Relaxed structures: P63/mmc V2AlC(0001) on Pbca PdSe2(001)

15 cells of V2AlC(0001) on 3 of PdSe2(001), with [11-20] along [110]; the film is strained by −0.4% and −4.7% in the plane and +1.5% along its normal. The learned potential PET-MAD placed the film on the substrate, for up to three pairs of terminations. DFT then relaxed up to 6 Å on each side of the interface, with the rest of the substrate held and the rest of the film rigid, and the same atoms of each slab alone.

The interface (30 Al, 30 C, 36 Pd, 72 Se and 60 V atoms), relaxed in r2SCAN+rVV10:
228
Lattice="5.7768 5.9009 0 -11.5535 5.9009 0 0 0 48" pbc="T T F"
Se -2.249 2.279 6.85
Se -8.025 8.18 6.85
Se -2.249 8.18 6.85
Se -6.409 5.23 6.851
Se -0.633 5.23 6.851
Se -6.409 11.131 6.851
Pd -5.799 2.988 7.64
Pd -0.022 2.988 7.64
Pd -8.638 5.936 7.635
Pd -2.861 5.937 7.635
Pd 2.916 5.936 7.635
Pd -5.799 8.889 7.64
Se 0.643 0.716 8.294
Se -3.524 3.667 8.295
Se 2.252 3.667 8.295
Se -5.134 6.617 8.294
Se 0.643 6.617 8.294
Se -3.524 9.568 8.295
Se -6.419 3.641 10.662
Se -0.642 3.641 10.662
Se -8.023 6.592 10.661
Se -2.246 6.592 10.661
Se 3.531 6.592 10.661
Se -6.419 9.542 10.662
Pd 0 0 11.366
Pd -2.888 2.95 11.366
Pd 2.888 2.95 11.366
Pd -5.777 5.901 11.366
Pd 0 5.901 11.366
Pd -2.888 8.851 11.366
Se 0.646 2.25 12.088
Se -9.311 5.2 12.088
Se -3.534 5.2 12.088
Se 2.242 5.2 12.088
Se -5.131 8.151 12.088
Se 0.646 8.151 12.088
Se -2.242 2.25 14.517
Se -6.423 5.2 14.517
Se -0.646 5.2 14.517
Se -8.019 8.151 14.517
Se -2.242 8.151 14.517
Se -6.423 11.101 14.517
Pd -5.777 2.95 15.238
Pd 0 2.95 15.238
Pd -8.665 5.901 15.238
Pd -2.888 5.901 15.238
Pd 2.888 5.901 15.238
Pd -5.777 8.851 15.238
Se 0.646 0.701 15.96
Se -3.534 3.651 15.96
Se 2.242 3.651 15.96
Se -5.131 6.601 15.96
Se 0.646 6.601 15.96
Se -3.534 9.552 15.96
Se -6.423 3.651 18.389
Se -0.646 3.651 18.389
Se -8.019 6.601 18.389
Se -2.242 6.601 18.389
Se 3.534 6.601 18.389
Se -6.423 9.552 18.389
Pd 0 0 19.111
Pd -2.888 2.95 19.111
Pd 2.888 2.95 19.111
Pd -5.777 5.901 19.111
Pd 0 5.901 19.111
Pd -2.888 8.851 19.111
Se 0.646 2.25 19.833
Se -9.311 5.2 19.833
Se -3.534 5.2 19.833
Se 2.242 5.2 19.833
Se -5.131 8.151 19.833
Se 0.646 8.151 19.833
Se -2.242 2.25 22.262
Se -6.423 5.2 22.262
Se -0.646 5.2 22.262
Se -8.019 8.151 22.262
Se -2.242 8.151 22.262
Se -6.423 11.101 22.262
Pd -5.777 2.95 22.983
Pd 0 2.95 22.983
Pd -8.665 5.901 22.983
Pd -2.888 5.901 22.983
Pd 2.888 5.901 22.983
Pd -5.777 8.851 22.983
Se 0.658 0.712 23.721
Se -3.536 3.635 23.721
Se 2.218 3.63 23.696
Se -5.139 6.597 23.725
Se 0.652 6.589 23.7
Se -3.562 9.535 23.706
Se -8.102 6.489 25.52
Se 3.858 6.292 25.571
Se -1.248 8.563 25.749
Se -2.417 6.519 25.751
Se -6.717 10.065 25.812
Pd -7.318 5.342 27.676
Pd -5.992 11.343 27.846
Pd -1.859 5.236 27.89
Pd 2.983 6.588 27.886
Pd -2.721 7.789 27.888
Pd -7.801 9.183 27.854
Se 1.586 4.565 28.009
Se -3.647 10.021 27.982
Se -1.404 2.783 28.064
Se -4.836 4.358 28.112
Se -9.892 7.369 28.101
Se -5.889 7.408 28.076
Se 0.109 7.228 28.179
V 0.087 1.306 29.991
V -5.232 2.893 30.023
V 2.068 3.263 30.033
V -3.373 4.872 30.036
V 3.974 5.208 30.017
V -6.014 5.648 30.018
V 1.313 6.046 30.033
V -8.73 6.418 29.991
V -1.433 6.822 30.047
V -4.154 7.607 30.028
V -2.213 9.601 30.004
V -2.596 2.087 30.112
V -0.677 4.085 30.061
V -6.792 8.397 30.108
V -4.914 10.361 30.06
C 0.486 2.876 31.134
C -10.288 6.033 31.14
C -1.051 8.407 31.136
C -1.455 0.915 31.169
C -2.21 3.683 31.187
C -4.893 4.472 31.221
C 2.427 4.835 31.197
C -7.579 5.238 31.157
C -0.269 5.655 31.174
C -2.998 6.439 31.17
C -5.673 7.213 31.231
C 1.637 7.612 31.225
C -8.361 7.965 31.179
C -3.743 9.184 31.163
C -6.445 9.963 31.219
V 1.626 1.695 32.311
V -1.05 2.492 32.331
V -3.75 3.288 32.35
V 3.549 3.653 32.331
V -6.458 4.056 32.319
V 0.856 4.455 32.317
V -9.139 4.86 32.316
V -1.833 5.265 32.328
V 5.489 5.655 32.312
V -4.516 6.041 32.35
V 2.784 6.415 32.338
V -7.228 6.795 32.338
V 0.078 7.219 32.326
V -2.598 8.009 32.315
V -5.289 8.803 32.355
Al 0.059 1.325 34.508
Al -2.636 2.111 34.508
Al -5.332 2.898 34.508
Al 1.985 3.292 34.508
Al -0.711 4.078 34.508
Al -3.407 4.865 34.508
Al 3.911 5.259 34.508
Al -6.103 5.652 34.508
Al 1.215 6.045 34.508
Al -8.798 6.439 34.508
Al -1.481 6.832 34.508
Al -4.177 7.619 34.508
Al -6.873 8.406 34.508
Al -2.251 9.586 34.508
Al -4.947 10.373 34.508
V 1.621 1.711 36.674
V -1.075 2.498 36.674
V -3.771 3.284 36.674
V 3.547 3.678 36.674
V -6.466 4.071 36.674
V 0.851 4.465 36.674
V -9.162 4.858 36.674
V -1.845 5.251 36.674
V 5.472 5.645 36.674
V -4.541 6.038 36.674
V 2.776 6.431 36.674
V -7.237 6.825 36.674
V 0.081 7.218 36.674
V -2.615 8.005 36.674
V -5.311 8.792 36.674
C -1.452 0.923 37.835
C 0.474 2.89 37.835
C -2.222 3.676 37.835
C -4.918 4.463 37.835
C 2.399 4.857 37.835
C -7.614 5.25 37.835
C -0.297 5.644 37.835
C -10.31 6.037 37.835
C -2.992 6.43 37.835
C -5.688 7.217 37.835
C 1.629 7.61 37.835
C -8.384 8.004 37.835
C -1.067 8.397 37.835
C -3.762 9.184 37.835
C -6.458 9.971 37.835
V 0.095 1.315 38.979
V -2.601 2.101 38.979
V -5.296 2.888 38.979
V 2.021 3.282 38.979
V -0.675 4.068 38.979
V -3.371 4.855 38.979
V 3.946 5.248 38.979
V -6.067 5.642 38.979
V 1.251 6.035 38.979
V -8.762 6.429 38.979
V -1.445 6.822 38.979
V -4.141 7.609 38.979
V -6.837 8.396 38.979
V -2.215 9.576 38.979
V -4.911 10.363 38.979
Al 1.651 1.702 41.19
Al -1.044 2.489 41.19
Al -3.74 3.275 41.19
Al 3.577 3.669 41.19
Al -6.436 4.062 41.19
Al 0.881 4.455 41.19
Al -9.132 4.849 41.19
Al -1.815 5.242 41.19
Al 5.503 5.636 41.19
Al -4.511 6.029 41.19
Al 2.807 6.423 41.19
Al -7.206 6.816 41.19
Al 0.111 7.209 41.19
Al -2.585 7.996 41.19
Al -5.281 8.783 41.19

The strained slab of P63/mmc V2AlC(0001) alone (30 Al, 30 C and 60 V atoms), relaxed in r2SCAN+rVV10:
120
Lattice="5.7768 5.9009 0 -11.5535 5.9009 0 0 0 25.6" pbc="T T F"
V 0.119 1.283 7.236
V -2.577 2.069 7.237
V -5.272 2.856 7.237
V 2.045 3.249 7.236
V -0.651 4.037 7.236
V -3.347 4.823 7.237
V 3.971 5.216 7.237
V -6.042 5.61 7.237
V 1.275 6.003 7.237
V -8.739 6.396 7.237
V -1.421 6.79 7.236
V -4.117 7.577 7.237
V -6.812 8.363 7.237
V -2.191 9.544 7.236
V -4.888 10.331 7.237
C -1.433 0.892 8.327
C 0.493 2.859 8.327
C -2.203 3.646 8.327
C -4.899 4.433 8.328
C 2.418 4.826 8.327
C -7.595 5.219 8.327
C -0.278 5.613 8.327
C -10.291 6.006 8.327
C -2.973 6.4 8.327
C -5.669 7.186 8.328
C 1.648 7.58 8.328
C -8.365 7.973 8.327
C -1.048 8.367 8.327
C -3.744 9.153 8.327
C -6.439 9.94 8.328
V 1.638 1.682 9.501
V -1.058 2.469 9.501
V -3.753 3.256 9.501
V 3.564 3.649 9.501
V -6.449 4.042 9.501
V 0.868 4.436 9.501
V -9.145 4.829 9.501
V -1.828 5.223 9.501
V 5.489 5.616 9.501
V -4.524 6.01 9.501
V 2.794 6.403 9.501
V -7.22 6.796 9.501
V 0.097 7.19 9.501
V -2.598 7.977 9.501
V -5.294 8.763 9.501
Al 0.065 1.298 11.682
Al -2.631 2.085 11.682
Al -5.327 2.872 11.682
Al 1.991 3.265 11.682
Al -0.705 4.052 11.682
Al -3.401 4.839 11.682
Al 3.916 5.232 11.682
Al -6.097 5.626 11.682
Al 1.22 6.019 11.682
Al -8.793 6.413 11.682
Al -1.475 6.806 11.682
Al -4.171 7.593 11.682
Al -6.867 8.38 11.682
Al -2.246 9.56 11.682
Al -4.941 10.347 11.682
V 1.627 1.685 13.849
V -1.069 2.471 13.849
V -3.765 3.258 13.849
V 3.552 3.651 13.849
V -6.461 4.045 13.849
V 0.857 4.438 13.849
V -9.156 4.832 13.849
V -1.839 5.225 13.849
V 5.478 5.619 13.849
V -4.535 6.012 13.849
V 2.782 6.405 13.849
V -7.231 6.799 13.849
V 0.086 7.192 13.849
V -2.61 7.979 13.849
V -5.305 8.766 13.849
C -1.446 0.896 15.01
C 0.48 2.864 15.01
C -2.216 3.65 15.01
C -4.912 4.437 15.01
C 2.405 4.83 15.01
C -7.608 5.224 15.01
C -0.291 5.617 15.01
C -10.304 6.011 15.01
C -2.986 6.404 15.01
C -5.682 7.191 15.01
C 1.635 7.584 15.01
C -8.378 7.978 15.01
C -1.061 8.371 15.01
C -3.757 9.158 15.01
C -6.453 9.945 15.01
V 0.101 1.288 16.154
V -2.595 2.075 16.154
V -5.291 2.862 16.154
V 2.027 3.255 16.154
V -0.669 4.042 16.154
V -3.365 4.829 16.154
V 3.952 5.222 16.154
V -6.061 5.616 16.154
V 1.256 6.009 16.154
V -8.757 6.402 16.154
V -1.439 6.796 16.154
V -4.135 7.583 16.154
V -6.831 8.37 16.154
V -2.21 9.55 16.154
V -4.905 10.336 16.154
Al -1.039 2.462 18.365
Al -3.734 3.249 18.365
Al -6.43 4.036 18.365
Al 0.887 4.429 18.365
Al -9.126 4.823 18.365
Al -1.809 5.216 18.365
Al -4.505 6.003 18.365
Al 2.813 6.396 18.365
Al -7.2 6.79 18.365
Al 0.117 7.183 18.365
Al -9.896 7.577 18.365
Al -2.579 7.97 18.365
Al -5.275 8.757 18.365
Al -7.971 9.543 18.365
Al -6.045 11.51 18.365
